Relaxed structures from a DFT study of MoBr4 adsorbed on Mo/Si-terminated tetragonal MoSi2(110)

They can include metastable forms and reference structures, such as a clean host or a free molecule. Learned potentials proposed many of the starting structures, and made any amorphous part.

A slab (Br4Mo29Si56, net moment 0.9 μB), relaxed in rev-vdW-DF2 with the first 42 atoms held:
89
Lattice="12.0174 0 0 -6.0044 10.4182 0 0 0 22.5" pbc="T T F"
Si 10.746 0.245 6
Mo 8.155 0.744 6
Si 5.564 1.243 6
Si 3.021 1.733 6
Mo 0.43 2.232 6
Si 9.857 2.732 6
Si 7.314 3.222 6
Mo 4.723 3.721 6
Si 2.132 4.22 6
Si -0.411 4.71 6
Mo -3.002 5.209 6
Si 6.424 5.708 6
Si 3.881 6.198 6
Mo 1.29 6.697 6
Si -1.301 7.197 6
Si -3.844 7.686 6
Mo 5.583 8.186 6
Si 2.992 8.685 6
Si 0.449 9.175 6
Mo -2.142 9.674 6
Si -4.733 10.173 6
Mo 0 0 8.274
Si 9.426 0.499 8.274
Si 6.884 0.989 8.274
Mo 4.293 1.488 8.274
Si 1.702 1.988 8.274
Si -0.841 2.477 8.274
Mo 8.585 2.977 8.274
Si 5.994 3.476 8.274
Si 3.451 3.966 8.274
Mo 0.86 4.465 8.274
Si -1.731 4.964 8.274
Si 7.744 5.454 8.274
Mo 5.153 5.953 8.274
Si 2.562 6.452 8.274
Si 0.019 6.942 8.274
Mo -2.572 7.441 8.274
Si 6.854 7.941 8.274
Si 4.312 8.431 8.274
Mo 1.721 8.93 8.274
Si -0.871 9.429 8.274
Si -3.413 9.919 8.274
Mo 8.159 0.755 10.521
Mo 0.429 2.241 10.525
Mo 9.016 5.2 10.525
Mo 1.287 6.687 10.521
Mo 5.581 8.185 10.51
Mo -2.14 9.675 10.51
Si 10.742 0.249 10.565
Si 5.56 1.236 10.577
Si 3.022 1.726 10.58
Si 9.868 2.729 10.586
Si 7.324 3.221 10.56
Mo 4.723 3.721 10.551
Si 2.121 4.22 10.56
Si -0.423 4.712 10.586
Si 6.424 5.715 10.579
Si 3.885 6.205 10.577
Si -1.296 7.193 10.565
Si -3.845 7.686 10.555
Si 2.994 8.69 10.558
Si 0.447 9.17 10.558
Si -4.732 10.173 10.555
Mo -2.57 7.456 12.701
Mo 1.72 8.93 12.701
Mo 6.011 10.404 12.701
Si 9.396 0.509 12.849
Si 6.909 0.945 12.795
Mo 4.29 1.473 12.809
Si 1.65 1.952 12.805
Mo 8.541 2.986 12.762
Si 6.016 3.473 12.797
Si 3.429 3.969 12.798
Mo 0.904 4.455 12.762
Si 7.795 5.49 12.805
Mo 5.156 5.969 12.809
Si 2.536 6.497 12.795
Si 0.049 6.932 12.848
Si 6.839 7.974 12.794
Si 4.328 8.461 12.799
Si -0.887 9.399 12.799
Si -3.398 9.886 12.794
Si -0.815 2.47 12.866
Si -1.757 4.972 12.866
Mo 4.723 3.721 14.917
Br 7.296 3.215 15.376
Br 2.15 4.225 15.377
Br 4.246 1.276 15.463
Br 5.199 6.166 15.463

A slab (Br4Mo29Si56, net moment 1.2 μB), relaxed in rev-vdW-DF2 with the first 42 atoms held:
89
Lattice="12.0174 0 0 -6.0044 10.4182 0 0 0 22.5" pbc="T T F"
Si 10.746 0.245 6
Mo 8.155 0.744 6
Si 5.564 1.243 6
Si 3.021 1.733 6
Mo 0.43 2.232 6
Si 9.857 2.732 6
Si 7.314 3.222 6
Mo 4.723 3.721 6
Si 2.132 4.22 6
Si -0.411 4.71 6
Mo -3.002 5.209 6
Si 6.424 5.708 6
Si 3.881 6.198 6
Mo 1.29 6.697 6
Si -1.301 7.197 6
Si -3.844 7.686 6
Mo 5.583 8.186 6
Si 2.992 8.685 6
Si 0.449 9.175 6
Mo -2.142 9.674 6
Si -4.733 10.173 6
Mo 0 0 8.274
Si 9.426 0.499 8.274
Si 6.884 0.989 8.274
Mo 4.293 1.488 8.274
Si 1.702 1.988 8.274
Si -0.841 2.477 8.274
Mo 8.585 2.977 8.274
Si 5.994 3.476 8.274
Si 3.451 3.966 8.274
Mo 0.86 4.465 8.274
Si -1.731 4.964 8.274
Si 7.744 5.454 8.274
Mo 5.153 5.953 8.274
Si 2.562 6.452 8.274
Si 0.019 6.942 8.274
Mo -2.572 7.441 8.274
Si 6.854 7.941 8.274
Si 4.312 8.431 8.274
Mo 1.721 8.93 8.274
Si -0.871 9.429 8.274
Si -3.413 9.919 8.274
Mo 8.155 0.744 10.541
Mo 0.436 2.244 10.519
Mo 4.727 3.725 10.513
Mo -2.996 5.224 10.539
Mo 1.285 6.683 10.539
Mo 5.579 8.182 10.513
Mo -2.147 9.663 10.519
Si 10.743 0.242 10.57
Si 5.567 1.246 10.57
Si 3.022 1.732 10.559
Si 9.852 2.723 10.572
Si 7.31 3.219 10.576
Si 2.138 4.221 10.573
Si -0.402 4.708 10.563
Si 6.424 5.71 10.557
Si 3.882 6.197 10.557
Si -1.31 7.198 10.563
Si -3.849 7.686 10.574
Si 2.996 8.688 10.576
Si 0.453 9.184 10.572
Si -4.734 10.175 10.559
Mo 0.013 0.001 12.712
Mo 4.28 1.488 12.712
Mo 5.153 5.953 12.708
Si 1.696 1.982 12.804
Si -0.813 2.417 12.803
Mo 8.609 2.987 12.756
Si 5.974 3.471 12.832
Si 3.49 3.955 12.812
Mo 0.864 4.458 12.807
Si -1.712 4.887 12.771
Si 7.705 5.457 12.791
Si 2.601 6.449 12.79
Si 0.001 7.02 12.771
Mo -2.575 7.449 12.807
Si 6.816 7.952 12.812
Si 4.331 8.436 12.832
Mo 1.697 8.92 12.756
Si -0.899 9.49 12.804
Si -3.407 9.925 12.804
Si 9.392 0.501 12.86
Si 6.919 0.988 12.86
Mo -0.856 5.953 14.851
Br 9.486 3.915 15.336
Br 0.821 7.992 15.336
Br 1.064 4.382 15.46
Br -2.775 7.524 15.46
